Relaxed structures: P63/mmc Mg(0001) on P63/mcm Ti5Si3(0001)

16 cells of Mg(0001) on 3 of Ti5Si3(0001), with [1-210] along [1-100]; the film is strained by +2.5% and +2.5% in the plane and −1.2% along its normal. The learned potential PET-MAD placed the film on the substrate, for up to three pairs of terminations. DFT then relaxed up to 6 Å on each side of the interface, with the rest of the substrate held and the rest of the film rigid, and the same atoms of each slab alone.

The interface (Mg80Si45Ti75), relaxed in r2SCAN+rVV10:
200
Lattice="0 12.8864 0 -11.16 -6.4432 0 0 0 38.4" pbc="T T F"
Ti -7.443 -4.29 7.115
Ti -3.724 2.153 7.115
Ti -0.004 8.596 7.115
Si -8.892 -2.551 8.273
Si -4.502 0.02 8.268
Si -8.926 2.535 8.269
Si -1.486 2.535 8.269
Si -5.172 3.892 8.273
Si -8.222 6.463 8.268
Si -0.782 6.463 8.268
Si -5.206 8.978 8.269
Si -1.452 10.335 8.273
Ti -10.232 -4.871 8.5
Ti -6.543 -1.584 8.502
Ti -9.266 0.019 8.501
Ti -1.826 0.019 8.501
Ti -6.512 1.572 8.5
Ti -10.262 4.86 8.502
Ti -2.822 4.86 8.502
Ti -5.546 6.462 8.501
Ti -2.792 8.015 8.5
Ti -3.723 -2.147 9.446
Ti -7.443 4.296 9.446
Ti -0.003 4.296 9.446
Ti -7.439 -4.295 9.598
Ti -3.719 2.148 9.598
Ti 0.001 8.591 9.598
Si -9.715 -3.899 10.887
Si -5.96 -2.525 10.888
Ti -8.363 -1.612 10.863
Si -10.365 -0.021 10.888
Ti -5.581 0.005 10.863
Si -2.925 -0.021 10.888
Ti -8.373 1.605 10.862
Ti -0.933 1.605 10.862
Si -5.995 2.544 10.887
Si -9.68 3.919 10.888
Si -2.24 3.919 10.888
Ti -4.643 4.831 10.863
Ti -9.301 6.448 10.863
Si -6.645 6.422 10.888
Ti -1.861 6.448 10.863
Ti -4.653 8.048 10.862
Si -2.275 8.988 10.887
Ti -0.923 11.274 10.863
Ti -7.441 -4.295 12.136
Ti -3.721 -2.148 12.139
Ti -3.721 2.148 12.136
Ti -7.441 4.295 12.139
Ti -0.001 4.295 12.139
Ti -0.001 8.591 12.136
Ti -10.23 -4.832 13.412
Si -8.899 -2.527 13.412
Ti -6.51 -1.611 13.412
Ti -9.3 0 13.412
Si -4.522 0 13.412
Ti -1.86 0 13.412
Ti -6.51 1.611 13.412
Si -8.899 2.527 13.412
Si -1.459 2.527 13.412
Si -5.179 3.916 13.412
Ti -10.23 4.832 13.412
Ti -2.79 4.832 13.412
Si -8.242 6.443 13.412
Ti -5.58 6.443 13.412
Si -0.802 6.443 13.412
Ti -2.79 8.054 13.412
Si -5.179 8.97 13.412
Si -1.459 10.36 13.412
Ti -3.72 -2.149 14.68
Ti -11.152 2.146 14.697
Ti -3.724 2.155 14.696
Ti -7.441 4.295 14.692
Ti 0 4.295 14.693
Ti -7.446 8.583 14.697
Si -9.724 -3.902 15.939
Si -5.962 -2.547 15.944
Si -10.36 -0.027 15.939
Ti -5.608 -0.002 15.944
Si -2.945 -0.007 15.945
Si -2.236 3.928 15.94
Ti -4.636 8.034 15.944
Si -2.253 8.997 15.948
Ti -0.917 11.301 15.945
Ti -8.367 -1.628 15.973
Ti -8.36 1.595 15.966
Ti -0.946 1.613 15.966
Si -5.979 2.546 15.984
Si -9.688 3.906 15.984
Ti -4.64 4.848 15.969
Ti -9.32 6.442 15.967
Si -6.651 6.436 15.982
Ti -1.851 6.455 15.968
Ti -7.486 -4.282 17.242
Ti -11.15 2.1 17.242
Ti -3.686 2.18 17.238
Ti -3.72 -2.147 17.334
Ti -7.44 4.296 17.302
Ti -11.156 -2.148 17.411
Ti -10.229 -4.889 18.346
Ti -6.502 -1.586 18.335
Ti -1.837 -0.015 18.339
Ti -2.814 8.045 18.34
Ti -9.256 0.027 18.351
Si -4.458 0.025 18.42
Ti -2.836 4.845 18.351
Si -5.23 9.015 18.42
Si -1.469 10.293 18.419
Ti -6.481 1.583 18.486
Si -8.925 2.546 18.535
Si -5.186 3.881 18.533
Ti -10.265 4.816 18.49
Si -8.211 6.453 18.54
Ti -5.571 6.486 18.489
Si -8.9 -2.523 18.603
Si -1.452 2.525 18.595
Si -0.811 6.434 18.6
Ti -7.461 -4.246 19.807
Ti -3.666 2.142 19.801
Ti -0.036 8.539 19.808
Mg -7.441 4.286 20.034
Mg -8.401 1.263 20.923
Mg -4.344 4.982 20.926
Mg -9.59 6.626 20.923
Mg -10.072 -3.44 20.973
Mg -7.572 -1.585 21.018
Mg -10.588 -0.579 20.966
Mg -4.656 -0.461 21.011
Mg -1.306 0.91 21.016
Mg -1.657 3.991 20.976
Mg -2.275 7.098 21.016
Mg -4.705 9.032 21.009
Mg -1.76 10.713 21.012
Mg -5.863 2.434 21.495
Mg -9.823 3.84 21.498
Mg -6.645 6.578 21.499
Mg -8.128 -3.971 23.178
Mg -11.1 1.364 23.184
Mg -3.088 2.548 23.17
Mg -5.562 -2.221 23.549
Mg -11.156 -2.165 23.579
Mg -2.842 -0.543 23.571
Mg -2.736 9.146 23.56
Mg -11.111 -5.29 23.662
Mg -8.475 -0.559 23.666
Mg -8.212 2.644 23.7
Mg -5.635 4.43 23.698
Mg -8.47 5.771 23.695
Mg -2.72 5.8 23.659
Mg -5.681 0.793 23.775
Mg -5.295 7.538 23.776
Mg -0.168 10.933 23.786
Mg -10.224 -3.769 26.187
Mg -7.434 -2.159 26.187
Mg -10.224 -0.548 26.187
Mg -4.644 -0.548 26.187
Mg -7.434 1.063 26.187
Mg -1.854 1.063 26.187
Mg -10.224 2.674 26.187
Mg -4.644 2.674 26.187
Mg -7.434 4.285 26.187
Mg -1.854 4.285 26.187
Mg -10.224 5.895 26.187
Mg -4.644 5.895 26.187
Mg -7.434 7.506 26.187
Mg -1.854 7.506 26.187
Mg -4.644 9.117 26.187
Mg -1.854 10.728 26.187
Mg -11.153 -5.386 28.771
Mg -8.363 -3.775 28.771
Mg -11.153 -2.164 28.771
Mg -5.573 -2.164 28.771
Mg -8.363 -0.553 28.771
Mg -2.783 -0.553 28.771
Mg -11.153 1.058 28.771
Mg -5.573 1.058 28.771
Mg -8.363 2.668 28.771
Mg -2.783 2.668 28.771
Mg -11.153 4.279 28.771
Mg -5.573 4.279 28.771
Mg -8.363 5.89 28.771
Mg -2.783 5.89 28.771
Mg -5.573 7.501 28.771
Mg -2.783 9.112 28.771
Mg -10.222 -3.771 31.356
Mg -7.432 -2.16 31.356
Mg -10.222 -0.549 31.356
Mg -4.642 -0.549 31.356
Mg -7.432 1.062 31.356
Mg -1.852 1.062 31.356
Mg -10.222 2.672 31.356
Mg -4.642 2.673 31.356
Mg -7.432 4.283 31.356
Mg -1.852 4.283 31.356
Mg -10.222 5.894 31.356
Mg -4.642 5.894 31.356
Mg -7.432 7.505 31.356
Mg -1.852 7.505 31.356
Mg -4.642 9.116 31.356
Mg -1.852 10.727 31.356

The strained slab of P63/mmc Mg(0001) alone (Mg80), relaxed in r2SCAN+rVV10:
80
Lattice="0 12.8864 0 -11.16 -6.4432 0 0 0 24" pbc="T T F"
Mg -10.232 -3.78 6.845
Mg -7.443 -2.171 6.848
Mg -10.234 -0.56 6.845
Mg -4.654 -0.558 6.847
Mg -7.443 1.051 6.844
Mg -1.864 1.053 6.846
Mg -10.231 2.661 6.845
Mg -4.652 2.66 6.848
Mg -7.443 4.273 6.845
Mg -1.864 4.271 6.847
Mg -10.233 5.884 6.845
Mg -4.651 5.884 6.846
Mg -7.443 7.495 6.848
Mg -1.861 7.495 6.846
Mg -4.65 9.106 6.846
Mg -1.864 10.717 6.846
Mg -8.373 -3.777 9.429
Mg -5.581 -2.168 9.427
Mg -8.371 -0.557 9.426
Mg -2.791 -0.557 9.427
Mg -5.581 1.054 9.425
Mg 0 1.05 9.424
Mg -8.368 2.662 9.426
Mg -2.791 2.665 9.429
Mg -5.581 4.278 9.425
Mg 0 4.274 9.425
Mg -8.374 5.886 9.427
Mg -2.789 5.886 9.426
Mg -5.582 7.498 9.426
Mg 0 7.497 9.427
Mg -2.789 9.107 9.428
Mg 0.001 10.716 9.425
Mg -10.234 -3.781 11.986
Mg -7.444 -2.171 11.986
Mg -10.234 -0.56 11.986
Mg -4.654 -0.56 11.986
Mg -7.444 1.051 11.986
Mg -1.864 1.051 11.986
Mg -10.234 2.662 11.986
Mg -4.654 2.662 11.986
Mg -7.444 4.273 11.986
Mg -1.864 4.273 11.986
Mg -10.234 5.884 11.986
Mg -4.654 5.883 11.986
Mg -7.444 7.494 11.986
Mg -1.864 7.494 11.986
Mg -4.654 9.105 11.986
Mg -1.864 10.716 11.986
Mg -8.373 -3.787 14.57
Mg -5.583 -2.176 14.57
Mg -8.373 -0.565 14.57
Mg -2.793 -0.565 14.57
Mg -5.583 1.046 14.57
Mg -0.003 1.046 14.57
Mg -8.373 2.657 14.57
Mg -2.793 2.657 14.57
Mg -5.583 4.267 14.57
Mg -0.003 4.267 14.57
Mg -8.373 5.878 14.57
Mg -2.793 5.878 14.57
Mg -5.583 7.489 14.57
Mg -0.003 7.489 14.57
Mg -2.793 9.1 14.57
Mg -0.003 10.711 14.57
Mg -10.233 -3.783 17.156
Mg -7.443 -2.172 17.156
Mg -10.233 -0.561 17.156
Mg -4.653 -0.561 17.156
Mg -7.443 1.05 17.156
Mg -1.863 1.05 17.156
Mg -10.233 2.661 17.156
Mg -4.653 2.661 17.156
Mg -7.443 4.271 17.156
Mg -1.863 4.271 17.156
Mg -10.233 5.882 17.156
Mg -4.653 5.882 17.156
Mg -7.443 7.493 17.156
Mg -1.863 7.493 17.156
Mg -4.653 9.104 17.156
Mg -1.863 10.715 17.156

The interface (Mg80Si45Ti75), relaxed in r2SCAN+rVV10:
200
Lattice="0 12.8864 0 -11.16 -6.4432 0 0 0 38.4" pbc="T T F"
Ti -7.443 -4.289 7.22
Ti -3.724 -2.15 7.219
Ti -3.723 2.154 7.22
Ti -7.444 4.294 7.219
Ti -0.004 4.294 7.219
Ti -0.003 8.597 7.22
Si -8.909 -2.541 8.396
Si -4.502 0.001 8.393
Si -8.91 2.546 8.399
Si -1.47 2.546 8.399
Si -5.189 3.902 8.396
Si -8.222 6.444 8.393
Si -0.782 6.444 8.393
Si -5.19 8.989 8.399
Si -1.469 10.345 8.396
Ti -10.235 -4.845 8.638
Ti -6.517 -1.594 8.638
Ti -9.287 0.002 8.639
Ti -1.847 0.002 8.639
Ti -6.515 1.598 8.638
Ti -10.237 4.849 8.638
Ti -2.797 4.849 8.638
Ti -5.567 6.446 8.639
Ti -2.795 8.041 8.638
Ti -7.44 -4.296 9.716
Ti -3.721 -2.147 9.716
Ti -3.72 2.147 9.716
Ti -7.441 4.296 9.716
Ti -0.001 4.296 9.716
Ti 0 8.59 9.716
Ti -8.367 -1.609 11.019
Ti -5.581 -0.002 11.018
Ti -8.368 1.607 11.018
Ti -0.928 1.607 11.018
Ti -4.647 4.834 11.019
Ti -9.301 6.442 11.018
Ti -1.861 6.442 11.018
Ti -4.649 8.05 11.018
Ti -0.927 11.277 11.019
Si -9.699 -3.914 11.058
Si -5.979 -2.531 11.058
Si -10.359 -0.001 11.059
Si -2.919 -0.001 11.059
Si -5.979 2.529 11.058
Si -9.699 3.912 11.058
Si -2.259 3.912 11.058
Si -6.639 6.442 11.059
Si -2.259 8.973 11.058
Ti -7.44 -4.295 12.295
Ti -3.721 -2.148 12.295
Ti -3.72 2.148 12.295
Ti -7.441 4.295 12.295
Ti -0.001 4.295 12.295
Ti 0 8.591 12.295
Ti -10.23 -4.832 13.573
Si -8.899 -2.527 13.573
Ti -6.51 -1.611 13.573
Ti -9.3 0 13.573
Si -4.522 0 13.573
Ti -1.86 0 13.573
Ti -6.51 1.611 13.573
Si -8.899 2.527 13.573
Si -1.459 2.527 13.573
Si -5.179 3.916 13.573
Ti -10.23 4.832 13.573
Ti -2.79 4.832 13.573
Si -8.242 6.443 13.573
Ti -5.58 6.443 13.573
Si -0.802 6.443 13.573
Ti -2.79 8.054 13.573
Si -5.179 8.97 13.573
Si -1.459 10.36 13.573
Ti -0.007 4.318 14.838
Ti -7.42 8.595 14.834
Ti -3.723 2.136 14.863
Ti -7.449 4.285 14.858
Ti -0.018 8.591 14.877
Ti -3.705 10.723 14.876
Si -9.678 -3.876 16.03
Si -5.951 -2.525 16.112
Ti -8.349 -1.582 16.116
Si -10.357 0.029 16.122
Ti -5.568 0.014 16.124
Si -2.927 -0.023 16.144
Ti -8.368 1.644 16.139
Ti -0.896 1.575 16.065
Si -9.724 3.905 16.125
Si -2.236 3.867 16.142
Ti -4.626 4.87 16.081
Si -6.689 6.438 16.124
Ti -1.84 6.41 16.14
Ti -9.345 6.457 16.066
Ti -4.678 8.042 16.13
Si -5.959 2.566 16.181
Si -2.279 8.926 16.154
Ti -0.972 11.209 16.179
Ti -7.452 -4.237 17.437
Ti -11.086 -2.12 17.445
Ti -3.682 2.102 17.542
Ti -7.515 4.313 17.519
Ti -0.051 8.587 17.602
Ti -3.693 10.669 17.589
Ti -10.186 -4.739 18.431
Ti -6.467 -1.597 18.533
Ti -9.277 0.037 18.545
Ti -1.683 0.049 18.485
Ti -6.574 1.478 18.527
Si -1.392 2.589 18.503
Si -5.251 3.821 18.458
Ti -2.865 4.783 18.537
Ti -10.277 4.992 18.477
Ti -5.622 6.353 18.53
Si -8.25 6.533 18.526
Ti -2.852 7.941 18.59
Si -8.852 -2.475 18.673
Si -4.428 -0.041 18.669
Si -8.957 2.592 18.723
Si -0.811 6.358 18.717
Si -5.244 8.897 18.692
Si -1.461 10.354 18.864
Mg -7.668 -4.294 20.44
Mg -10.961 -2.4 20.457
Mg -7.873 5.168 20.744
Mg -10.764 -5.995 20.897
Mg -4.957 -2.475 20.949
Mg -2.489 2.156 20.852
Mg -7.942 -0.998 20.994
Mg -10.71 0.763 21.034
Mg -2.328 -0.964 21.108
Mg -5.248 0.616 21.126
Mg -7.906 2.064 21.148
Mg -10.674 3.794 21.063
Mg -4.975 4.057 21.051
Mg -2.308 5.813 21.127
Mg -4.842 7.285 21.091
Mg -2.212 8.88 21.273
Mg -9.71 -4.112 23.248
Mg -1.366 3.907 23.435
Mg -6.949 7.104 23.4
Mg -6.942 -2.598 23.459
Mg -9.763 -0.963 23.497
Mg -1.333 0.742 23.538
Mg -4.157 2.29 23.537
Mg -6.941 3.882 23.517
Mg -9.685 5.543 23.512
Mg -4.148 -0.934 23.576
Mg -6.974 0.608 23.645
Mg -9.738 2.291 23.593
Mg -4.145 5.546 23.645
Mg -1.341 7.147 23.642
Mg -4.152 8.768 23.626
Mg -1.301 10.441 23.639
Mg -10.654 -5.751 26.107
Mg -7.864 -4.14 26.107
Mg -10.654 -2.529 26.107
Mg -5.074 -2.529 26.107
Mg -7.864 -0.918 26.107
Mg -2.284 -0.918 26.107
Mg -10.654 0.693 26.107
Mg -5.074 0.693 26.107
Mg -7.864 2.303 26.107
Mg -2.284 2.303 26.107
Mg -10.654 3.914 26.107
Mg -5.074 3.914 26.107
Mg -7.864 5.525 26.107
Mg -2.284 5.525 26.107
Mg -5.074 7.136 26.107
Mg -2.284 8.747 26.107
Mg -9.719 -4.142 28.691
Mg -6.929 -2.531 28.691
Mg -9.719 -0.92 28.691
Mg -4.139 -0.92 28.691
Mg -6.929 0.691 28.691
Mg -1.349 0.691 28.691
Mg -9.719 2.302 28.691
Mg -4.139 2.302 28.691
Mg -6.929 3.912 28.691
Mg -1.349 3.912 28.691
Mg -9.719 5.523 28.691
Mg -4.139 5.523 28.691
Mg -6.929 7.134 28.691
Mg -1.349 7.134 28.691
Mg -4.139 8.745 28.691
Mg -1.349 10.356 28.691
Mg -10.652 -5.75 31.276
Mg -7.862 -4.139 31.276
Mg -10.652 -2.529 31.276
Mg -5.072 -2.529 31.276
Mg -7.862 -0.918 31.276
Mg -2.282 -0.918 31.276
Mg -10.652 0.693 31.276
Mg -5.072 0.693 31.276
Mg -7.862 2.304 31.276
Mg -2.282 2.304 31.276
Mg -10.652 3.915 31.276
Mg -5.072 3.915 31.276
Mg -7.862 5.525 31.276
Mg -2.282 5.525 31.276
Mg -5.072 7.136 31.276
Mg -2.282 8.747 31.276

The interface (Mg80Si45Ti75), relaxed in r2SCAN+rVV10:
200
Lattice="0 12.8864 0 -11.16 -6.4432 0 0 0 38.4" pbc="T T F"
Si -8.886 -2.504 7.447
Si -4.543 0.001 7.445
Si -8.886 2.508 7.447
Si -1.446 2.507 7.447
Si -5.166 3.939 7.447
Si -8.263 6.444 7.445
Si -0.823 6.444 7.445
Si -5.166 8.951 7.447
Si -1.446 10.382 7.447
Ti -10.249 -4.869 7.541
Ti -6.53 -1.569 7.545
Ti -9.253 0.003 7.546
Ti -1.813 0.003 7.546
Ti -6.529 1.574 7.541
Ti -10.251 4.874 7.545
Ti -2.811 4.874 7.545
Ti -5.533 6.446 7.546
Ti -2.809 8.018 7.541
Ti -7.439 -4.295 8.511
Ti -3.721 -2.147 8.51
Ti -3.72 2.148 8.511
Ti -7.441 4.296 8.51
Ti -0.001 4.296 8.51
Ti 0 8.591 8.511
Si -9.692 -3.901 9.927
Si -5.972 -2.543 9.929
Si -10.374 0 9.929
Si -2.935 0 9.929
Si -5.972 2.542 9.927
Si -9.692 3.9 9.929
Si -2.252 3.9 9.929
Si -6.654 6.443 9.929
Si -2.252 8.985 9.927
Ti -8.361 -1.599 9.967
Ti -5.595 -0.001 9.964
Ti -8.362 1.597 9.966
Ti -0.922 1.597 9.966
Ti -4.641 4.844 9.967
Ti -9.315 6.442 9.964
Ti -1.875 6.442 9.964
Ti -4.643 8.041 9.966
Ti -0.921 11.288 9.967
Ti -7.44 -4.295 11.199
Ti -3.72 -2.149 11.199
Ti -3.72 2.148 11.199
Ti -7.44 4.295 11.199
Ti 0 4.295 11.199
Ti 0 8.591 11.199
Ti -10.23 -4.832 12.479
Si -8.899 -2.527 12.479
Ti -6.51 -1.611 12.479
Ti -9.3 0 12.479
Si -4.522 0 12.479
Ti -1.86 0 12.479
Ti -6.51 1.611 12.479
Si -8.899 2.527 12.479
Si -1.459 2.527 12.479
Si -5.179 3.916 12.479
Ti -10.23 4.832 12.479
Ti -2.79 4.832 12.479
Si -8.242 6.443 12.479
Ti -5.58 6.443 12.479
Si -0.802 6.443 12.479
Ti -2.79 8.054 12.479
Si -5.179 8.97 12.479
Si -1.459 10.36 12.479
Ti -3.709 2.147 13.75
Ti -7.445 4.305 13.749
Ti -7.439 -4.295 13.759
Ti 0 4.296 13.759
Ti -0.002 8.584 13.76
Ti -3.726 10.734 13.761
Si -9.704 -3.922 15
Si -5.983 -2.539 15.047
Ti -8.367 -1.605 15.035
Si -10.367 -0.008 15.043
Ti -5.587 0.005 15.022
Si -2.916 -0.006 14.995
Ti -8.361 1.607 15.02
Ti -0.927 1.598 15.031
Si -5.965 2.554 14.963
Si -9.706 3.915 14.995
Si -2.25 3.901 15.037
Ti -4.641 4.847 15.011
Ti -9.312 6.439 15.031
Si -6.657 6.445 15.037
Ti -1.865 6.439 15.014
Ti -4.651 8.048 15.015
Si -2.254 8.983 15.049
Ti -0.927 11.28 15.036
Ti -7.488 -4.276 16.34
Ti -11.118 -2.179 16.339
Ti -3.739 -2.103 16.335
Ti -3.727 2.099 16.322
Ti -11.113 2.153 16.331
Ti -7.476 4.266 16.32
Ti -6.499 1.632 17.309
Ti -10.222 -4.817 17.491
Ti -6.527 -1.585 17.493
Ti -9.267 -0.002 17.487
Ti -1.905 -0.032 17.498
Si -5.176 3.919 17.516
Ti -10.235 4.776 17.496
Ti -2.765 4.821 17.506
Si -0.768 6.431 17.543
Ti -5.603 6.457 17.507
Ti -2.807 8.024 17.488
Si -5.208 8.991 17.544
Si -1.466 2.505 17.587
Si -8.259 6.426 17.586
Si -1.489 10.306 17.565
Si -8.889 -2.512 17.807
Si -4.563 0.006 17.797
Si -8.874 2.495 17.787
Ti -3.729 2.265 18.848
Ti -7.337 4.346 18.841
Ti -0.074 4.296 18.86
Ti -7.404 8.522 18.866
Ti -0.095 8.526 18.85
Ti -3.727 10.612 18.855
Mg -4.494 5.082 20.003
Mg -6.805 1.021 20.062
Mg -0.98 1.295 20.07
Mg -9.556 6.246 20.065
Mg -1.851 6.657 20.145
Mg -4.478 8.153 20.145
Mg -1.03 11.094 20.151
Mg -6.462 -2.102 20.573
Mg -9.72 -0.207 20.559
Mg -3.692 -0.13 20.616
Mg -9.408 3.175 20.617
Mg -9.54 -3.631 20.794
Mg -1.884 3.875 20.969
Mg -6.865 6.706 20.96
Mg -4.353 2.436 21.528
Mg -6.824 3.83 21.502
Mg -0.468 8.819 22.485
Mg -3.266 10.419 22.464
Mg -0.372 12.191 23.044
Mg -5.822 -0.537 23.149
Mg -8.676 1.115 23.144
Mg -0.364 5.722 23.137
Mg -3.203 7.298 23.108
Mg -5.992 8.956 23.136
Mg -8.633 -2.105 23.238
Mg -0.346 2.535 23.276
Mg -8.765 7.405 23.271
Mg -2.986 0.829 23.485
Mg -3.183 4.213 23.541
Mg -8.888 4.263 23.476
Mg -5.882 5.76 23.523
Mg -5.98 2.485 23.759
Mg -9.664 -3.894 25.895
Mg -6.874 -2.283 25.895
Mg -9.664 -0.672 25.895
Mg -4.084 -0.672 25.895
Mg -6.874 0.939 25.895
Mg -1.294 0.939 25.895
Mg -9.664 2.55 25.895
Mg -4.084 2.55 25.895
Mg -6.874 4.16 25.895
Mg -1.294 4.16 25.895
Mg -9.664 5.771 25.895
Mg -4.084 5.771 25.895
Mg -6.874 7.382 25.895
Mg -1.294 7.382 25.895
Mg -4.084 8.993 25.895
Mg -1.294 10.604 25.895
Mg -8.729 -2.285 28.48
Mg -5.939 -0.674 28.48
Mg -8.729 0.937 28.48
Mg -3.149 0.937 28.48
Mg -5.939 2.548 28.48
Mg -0.359 2.548 28.48
Mg -8.729 4.159 28.48
Mg -3.149 4.159 28.48
Mg -5.939 5.769 28.48
Mg -0.359 5.769 28.48
Mg -8.729 7.38 28.48
Mg -3.149 7.38 28.48
Mg -5.939 8.991 28.48
Mg -0.359 8.991 28.48
Mg -3.149 10.602 28.48
Mg -0.359 12.213 28.48
Mg -9.662 -3.893 31.065
Mg -6.872 -2.282 31.065
Mg -9.662 -0.672 31.065
Mg -4.082 -0.672 31.065
Mg -6.872 0.939 31.065
Mg -1.292 0.939 31.065
Mg -9.662 2.55 31.065
Mg -4.082 2.55 31.065
Mg -6.872 4.161 31.065
Mg -1.292 4.161 31.065
Mg -9.662 5.772 31.065
Mg -4.082 5.772 31.065
Mg -6.872 7.382 31.065
Mg -1.292 7.382 31.065
Mg -4.082 8.993 31.065
Mg -1.292 10.604 31.065
